Relaxed structures: P63/mmc AuSn(10-11) on P63mc BeO(10-10)

2 cells of AuSn(10-11) on 5 of BeO(10-10), with [1-210] along [0001]; the film is strained by +0.7% and −0.1% in the plane and −0.3% along its normal. The learned potential PET-MAD placed the film on the substrate, for up to three pairs of terminations. DFT then relaxed up to 6 Å on each side of the interface, with the rest of the substrate held and the rest of the film rigid, and the same atoms of each slab alone.

The interface (16 Au, 70 Be, 70 O and 16 Sn atoms), relaxed in r2SCAN+rVV10:
172
Lattice="0 4.3662 0 -13.4435 0 0 0 0 40.96" pbc="T T F"
O -10.756 2.743 6.778
O -8.067 2.743 6.778
O -5.379 2.743 6.778
O -2.69 2.743 6.778
O -0.001 2.743 6.778
Be -10.756 4.226 7
Be -8.068 4.226 7
Be -5.379 4.226 7
Be -2.69 4.226 7
Be -0.002 4.226 7
Be -12.1 2.197 7.412
Be -9.411 2.197 7.412
Be -6.722 2.197 7.412
Be -4.034 2.197 7.412
Be -1.345 2.197 7.412
O -12.101 0.538 7.477
O -9.412 0.538 7.477
O -6.724 0.538 7.477
O -4.035 0.538 7.477
O -1.346 0.538 7.477
O -12.1 2.722 9.07
O -9.412 2.722 9.07
O -6.723 2.722 9.07
O -4.034 2.722 9.07
O -1.345 2.722 9.07
Be -12.099 4.351 9.101
Be -9.41 4.351 9.101
Be -6.722 4.351 9.101
Be -4.033 4.351 9.101
Be -1.344 4.351 9.101
O -10.755 0.537 9.828
O -8.066 0.537 9.828
O -5.377 0.537 9.828
O -2.689 0.537 9.828
O 0 0.537 9.828
Be -10.755 2.193 9.822
Be -8.066 2.193 9.822
Be -5.378 2.193 9.822
Be -2.689 2.193 9.822
Be 0 2.193 9.822
Be -10.755 0 11.383
Be -8.066 0 11.383
Be -5.377 0 11.383
Be -2.689 0 11.383
Be 0 0 11.383
O -10.755 2.716 11.383
O -8.066 2.716 11.383
O -5.377 2.716 11.383
O -2.689 2.716 11.383
O 0 2.716 11.383
O -12.099 0.533 12.159
O -9.41 0.533 12.159
O -6.722 0.533 12.159
O -4.033 0.533 12.159
O -1.344 0.533 12.159
Be -12.099 2.183 12.159
Be -9.41 2.183 12.159
Be -6.722 2.183 12.159
Be -4.033 2.183 12.159
Be -1.344 2.183 12.159
Be -12.099 0 13.711
Be -9.41 0 13.711
Be -6.722 0 13.711
Be -4.033 0 13.711
Be -1.344 0 13.711
O -12.099 2.716 13.711
O -9.41 2.716 13.711
O -6.722 2.716 13.711
O -4.033 2.716 13.711
O -1.344 2.716 13.711
O -10.755 0.533 14.488
O -8.066 0.533 14.488
O -5.377 0.533 14.488
O -2.689 0.533 14.488
O 0 0.533 14.488
Be -10.755 2.183 14.488
Be -8.066 2.183 14.488
Be -5.377 2.183 14.488
Be -2.689 2.183 14.488
Be 0 2.183 14.488
Be -10.755 0 16.04
Be -8.066 0 16.04
Be -5.377 0 16.04
Be -2.689 0 16.04
Be 0 0 16.04
O -10.755 2.716 16.04
O -8.066 2.716 16.04
O -5.377 2.716 16.04
O -2.689 2.716 16.04
O 0 2.716 16.04
O -12.099 0.533 16.816
O -9.41 0.533 16.816
O -6.722 0.533 16.816
O -4.033 0.533 16.816
O -1.344 0.533 16.816
Be -12.099 2.183 16.816
Be -9.41 2.183 16.816
Be -6.722 2.183 16.816
Be -4.033 2.183 16.816
Be -1.344 2.183 16.816
Be -12.099 0.008 18.383
Be -9.421 0.007 18.378
Be -6.727 0.007 18.372
Be -4.029 0.011 18.376
Be -1.337 0.011 18.38
O -12.1 2.715 18.374
O -9.407 2.716 18.372
O -6.724 2.717 18.377
O -4.035 2.719 18.379
O -1.345 2.718 18.38
O -10.752 0.534 19.127
O -8.059 0.531 19.138
O -5.384 0.54 19.14
O -2.693 0.539 19.133
O -0.002 0.534 19.132
Be -13.433 2.168 19.133
Be -10.76 2.166 19.129
Be -8.079 2.168 19.116
Be -5.378 2.177 19.112
Be -2.685 2.174 19.119
Be -5.372 0.019 20.74
O -13.439 2.721 20.746
O -10.749 2.714 20.718
O -8.07 2.719 20.733
O -5.39 2.728 20.738
O -2.691 2.733 20.74
Be -13.437 0.014 20.796
Be -10.76 0.007 20.782
Be -8.098 0.008 20.759
Be -2.666 0.027 20.766
Be -12.088 2.068 21.348
Be -9.424 2.063 21.313
Be -6.739 2.084 21.259
Be -4.031 2.108 21.31
Be -1.335 2.07 21.252
O -12.096 0.551 21.405
O -9.407 0.551 21.414
O -6.723 0.561 21.45
O -4.036 0.584 21.391
O -1.347 0.576 21.423
Au -4.09 3.936 23.667
Au -10.828 2.308 23.752
Sn -6.663 0.099 23.869
Sn -13.314 1.928 24.479
Au -8.121 2.304 24.499
Au -1.531 4.057 24.722
Sn -9.815 0.099 25
Sn -3.295 1.836 25.013
Au -5.935 1.889 26.233
Au -12.593 4.191 26.216
Sn -8.429 2.05 27.442
Sn -1.685 4.157 27.591
Au -3.55 1.981 27.778
Au -10.241 4.22 27.779
Sn -12.073 2.032 27.919
Sn -5.38 4.125 27.942
Au -1.156 2.006 29.269
Au -7.878 4.189 29.269
Sn -3.664 2.005 30.646
Sn -10.386 4.188 30.646
Au -12.243 2.005 30.85
Au -5.522 4.188 30.85
Sn -7.347 2.005 31.016
Sn -0.625 4.188 31.016
Au -9.837 2.007 32.406
Au -3.116 4.191 32.406
Sn -12.337 2.017 33.756
Au -7.234 2.013 33.811
Sn -5.615 4.2 33.756
Au -0.512 4.196 33.811
Sn -2.391 2.011 34.111
Sn -9.112 4.194 34.111

The strained slab of P63/mmc AuSn(10-11) alone (16 Au and 16 Sn atoms), relaxed in r2SCAN+rVV10:
32
Lattice="0 4.3662 0 -13.4435 0 0 0 0 24" pbc="T T F"
Au -10.811 2.1 6.782
Au -4.089 4.283 6.782
Sn -13.321 2.101 7.483
Sn -6.6 4.284 7.483
Au -8.244 2.1 7.865
Au -1.522 4.284 7.865
Sn -3.265 2.1 8.148
Sn -9.986 4.283 8.149
Au -5.896 2.102 9.348
Au -12.618 4.285 9.348
Sn -8.42 2.107 10.723
Sn -1.698 4.29 10.723
Sn -12.131 2.103 11.043
Au -3.559 2.104 10.968
Au -10.281 4.287 10.968
Sn -5.409 4.286 11.043
Au -1.166 2.109 12.453
Au -7.888 4.292 12.453
Sn -3.674 2.107 13.83
Sn -10.396 4.29 13.83
Au -12.254 2.107 14.034
Au -5.532 4.29 14.034
Sn -7.357 2.108 14.199
Sn -0.635 4.291 14.199
Au -9.848 2.11 15.589
Au -3.126 4.293 15.589
Sn -12.347 2.12 16.939
Sn -5.625 4.303 16.939
Au -7.245 2.115 16.994
Au -0.523 4.298 16.994
Sn -2.401 2.114 17.294
Sn -9.123 4.297 17.294

The interface (16 Au, 70 Be, 70 O and 16 Sn atoms), relaxed in r2SCAN+rVV10:
172
Lattice="0 4.3662 0 -13.4435 0 0 0 0 40.96" pbc="T T F"
O -10.756 2.743 6.699
O -8.067 2.743 6.699
O -5.379 2.743 6.699
O -2.69 2.743 6.699
O -0.001 2.743 6.699
Be -10.756 4.226 6.922
Be -8.068 4.226 6.922
Be -5.379 4.226 6.922
Be -2.69 4.226 6.922
Be -0.002 4.226 6.922
Be -12.1 2.197 7.333
Be -9.411 2.197 7.333
Be -6.722 2.197 7.333
Be -4.034 2.197 7.333
Be -1.345 2.197 7.333
O -12.101 0.538 7.399
O -9.412 0.538 7.399
O -6.724 0.538 7.399
O -4.035 0.538 7.399
O -1.346 0.538 7.399
O -12.1 2.722 8.991
O -9.412 2.722 8.991
O -6.723 2.722 8.991
O -4.034 2.722 8.991
O -1.345 2.722 8.991
Be -12.099 4.351 9.022
Be -9.41 4.351 9.022
Be -6.722 4.351 9.022
Be -4.033 4.351 9.022
Be -1.344 4.351 9.022
O -10.755 0.537 9.75
O -8.066 0.537 9.75
O -5.377 0.537 9.75
O -2.689 0.537 9.75
O 0 0.537 9.75
Be -10.755 2.193 9.743
Be -8.066 2.193 9.743
Be -5.378 2.193 9.743
Be -2.689 2.193 9.743
Be 0 2.193 9.743
Be -10.755 0 11.304
Be -8.066 0 11.304
Be -5.377 0 11.304
Be -2.689 0 11.304
Be 0 0 11.304
O -10.755 2.716 11.304
O -8.066 2.716 11.304
O -5.377 2.716 11.304
O -2.689 2.716 11.304
O 0 2.716 11.304
O -12.099 0.533 12.081
O -9.41 0.533 12.081
O -6.722 0.533 12.081
O -4.033 0.533 12.081
O -1.344 0.533 12.081
Be -12.099 2.183 12.081
Be -9.41 2.183 12.081
Be -6.722 2.183 12.081
Be -4.033 2.183 12.081
Be -1.344 2.183 12.081
Be -12.099 0 13.633
Be -9.41 0 13.633
Be -6.722 0 13.633
Be -4.033 0 13.633
Be -1.344 0 13.633
O -12.099 2.716 13.633
O -9.41 2.716 13.633
O -6.722 2.716 13.633
O -4.033 2.716 13.633
O -1.344 2.716 13.633
O -10.755 0.533 14.409
O -8.066 0.533 14.409
O -5.377 0.533 14.409
O -2.689 0.533 14.409
O 0 0.533 14.409
Be -10.755 2.183 14.409
Be -8.066 2.183 14.409
Be -5.377 2.183 14.409
Be -2.689 2.183 14.409
Be 0 2.183 14.409
Be -10.755 0 15.961
Be -8.066 0 15.961
Be -5.377 0 15.961
Be -2.689 0 15.961
Be 0 0 15.961
O -10.755 2.716 15.961
O -8.066 2.716 15.961
O -5.377 2.716 15.961
O -2.689 2.716 15.961
O 0 2.716 15.961
O -12.099 0.533 16.738
O -9.41 0.533 16.738
O -6.722 0.533 16.738
O -4.033 0.533 16.738
O -1.344 0.533 16.738
Be -12.099 2.183 16.738
Be -9.41 2.183 16.738
Be -6.722 2.183 16.738
Be -4.033 2.183 16.738
Be -1.344 2.183 16.738
Be -12.1 0.009 18.297
Be -9.415 0.007 18.299
Be -6.723 0.008 18.299
Be -4.027 0.012 18.302
Be -1.342 0.008 18.298
O -12.09 2.72 18.294
O -9.41 2.718 18.297
O -6.719 2.719 18.298
O -4.039 2.721 18.297
O -1.347 2.718 18.288
O -10.749 0.536 19.049
O -2.688 0.539 19.049
O 0.001 0.539 19.04
Be -13.436 2.172 19.029
Be -8.073 2.175 19.029
Be -5.373 2.171 19.036
Be -2.687 2.171 19.03
O -8.063 0.539 19.067
O -5.385 0.536 19.062
Be -10.756 2.171 19.057
O -8.063 2.725 20.631
O -2.687 2.724 20.635
O -0.003 2.726 20.611
Be -13.434 0.016 20.679
Be -10.774 0.016 20.67
Be -8.081 0.011 20.681
Be -5.35 0.015 20.683
Be -2.69 0.016 20.7
O -10.748 2.725 20.668
O -5.378 2.724 20.669
Be -6.73 2.09 21.17
Be -4.016 2.071 21.219
Be -1.335 2.071 21.151
O -12.096 0.567 21.312
O -9.419 0.564 21.338
O -4.036 0.564 21.336
O -1.339 0.568 21.316
Be -12.114 2.087 21.253
Be -9.405 2.102 21.265
O -6.715 0.565 21.379
Sn -6.595 0.376 23.846
Sn -9.914 0.356 23.909
Sn -12.858 2.691 23.928
Au -8.319 2.549 23.962
Au -1.381 0.465 24.113
Sn -3.037 2.651 24.119
Au -5.564 2.576 25.294
Au -12.255 0.506 25.513
Sn -1.375 0.479 26.839
Sn -7.968 2.663 26.851
Au -9.813 0.472 26.952
Au -3.177 2.653 26.971
Sn -4.973 0.452 27.218
Sn -11.672 2.67 27.187
Au -7.504 0.483 28.559
Au -0.782 2.667 28.559
Sn -10.03 0.481 29.883
Sn -3.308 2.664 29.883
Au -5.158 0.484 30.112
Au -11.88 2.667 30.112
Sn -0.264 0.484 30.31
Sn -6.986 2.667 30.31
Au -2.771 0.481 31.637
Au -9.493 2.665 31.637
Sn -5.394 0.48 32.904
Sn -12.116 2.663 32.904
Au -0.454 0.481 33.228
Au -7.175 2.664 33.228
Sn -8.843 0.48 33.528
Sn -2.122 2.663 33.528
Au -11.34 0.479 34.316
Au -4.618 2.662 34.316

The strained slab of P63/mmc AuSn(10-11) alone (16 Au and 16 Sn atoms), relaxed in r2SCAN+rVV10:
32
Lattice="0 4.3662 0 -13.4435 0 0 0 0 24" pbc="T T F"
Sn -6.283 0.458 6.752
Sn -13 2.644 6.754
Sn -9.749 0.433 7.059
Au -1.422 0.439 7.072
Au -8.145 2.617 7.071
Sn -3.025 2.621 7.06
Au -12.229 0.471 8.359
Au -5.507 2.652 8.355
Sn -1.257 0.5 9.837
Sn -7.977 2.683 9.836
Au -9.815 0.486 9.954
Au -3.095 2.669 9.956
Sn -4.942 0.479 10.127
Sn -11.663 2.663 10.129
Au -7.458 0.509 11.541
Au -0.737 2.692 11.541
Sn -9.984 0.507 12.865
Sn -3.263 2.69 12.865
Au -5.113 0.51 13.094
Au -11.835 2.693 13.094
Sn -0.219 0.51 13.293
Sn -6.941 2.693 13.293
Au -2.726 0.507 14.619
Au -9.448 2.69 14.619
Sn -5.349 0.506 15.886
Sn -12.071 2.689 15.886
Au -0.408 0.506 16.21
Au -7.13 2.69 16.21
Sn -8.798 0.506 16.51
Sn -2.076 2.689 16.51
Au -11.294 0.505 17.299
Au -4.573 2.688 17.299
